Relaxed crystal structures

Nb4Se (P42/m), relaxed in r2SCAN+rVV10:
{"group": "P4_2/m", "cell": {"a": 10.428, "c": 3.388}, "sites": [["Se", "4j", 0.1988, 0.9473, 0], ["Nb", "4j", 0.4459, 0.8468, 0], ["Nb", "4j", 0.2509, 0.2432, 0], ["Nb", "4j", 0.9483, 0.3606, 0], ["Nb", "4j", 0.3498, 0.5446, 0]]}

Nb9Se (P21/m), relaxed in r2SCAN+rVV10:
{"group": "P2_1/m", "cell": {"a": 10.242, "b": 3.347, "c": 10.402, "beta": 91.47}, "sites": [["Se", "2e", 0.0723, 0.25, 0.8636], ["Nb", "2e", 0.1391, 0.25, 0.1858], ["Nb", "2e", 0.2526, 0.25, 0.4848], ["Nb", "2e", 0.3504, 0.25, 0.798], ["Nb", "2e", 0.449, 0.25, 0.0995], ["Nb", "2e", 0.5492, 0.25, 0.4005], ["Nb", "2e", 0.6528, 0.25, 0.7091], ["Nb", "2e", 0.7571, 0.25, 0.0063], ["Nb", "2e", 0.8428, 0.25, 0.3155], ["Nb", "2e", 0.9517, 0.25, 0.6035]]}

Nb9Se (P4/m), relaxed in r2SCAN+rVV10:
{"group": "P4/m", "cell": {"a": 7.261, "c": 3.346}, "sites": [["Se", "1a", 0, 0, 0], ["Nb", "1d", 0.5, 0.5, 0.5], ["Nb", "4j", 0.3912, 0.7987, 0], ["Nb", "4k", 0.3044, 0.0944, 0.5]]}

Nb9Se (P21/m), relaxed in r2SCAN:
{"group": "P2_1/m", "cell": {"a": 10.268, "b": 3.356, "c": 10.441, "beta": 91.5}, "sites": [["Se", "2e", 0.0726, 0.25, 0.8628], ["Nb", "2e", 0.1395, 0.25, 0.1864], ["Nb", "2e", 0.2527, 0.25, 0.4849], ["Nb", "2e", 0.3507, 0.25, 0.798], ["Nb", "2e", 0.4489, 0.25, 0.0996], ["Nb", "2e", 0.549, 0.25, 0.4005], ["Nb", "2e", 0.653, 0.25, 0.7089], ["Nb", "2e", 0.7569, 0.25, 0.0059], ["Nb", "2e", 0.8425, 0.25, 0.3156], ["Nb", "2e", 0.9518, 0.25, 0.6034]]}

Nb9Se (Cmcm), relaxed in r2SCAN+rVV10:
{"group": "Cmcm", "cell": {"a": 3.374, "b": 10.451, "c": 20.21}, "sites": [["Se", "4c", 0, 0.3291, 0.25], ["Nb", "4c", 0, 0.6328, 0.25], ["Nb", "8f", 0, 0.9509, 0.1754], ["Nb", "8f", 0, 0.2436, 0.1263], ["Nb", "8f", 0, 0.554, 0.0757], ["Nb", "8f", 0, 0.8529, 0.0243]]}
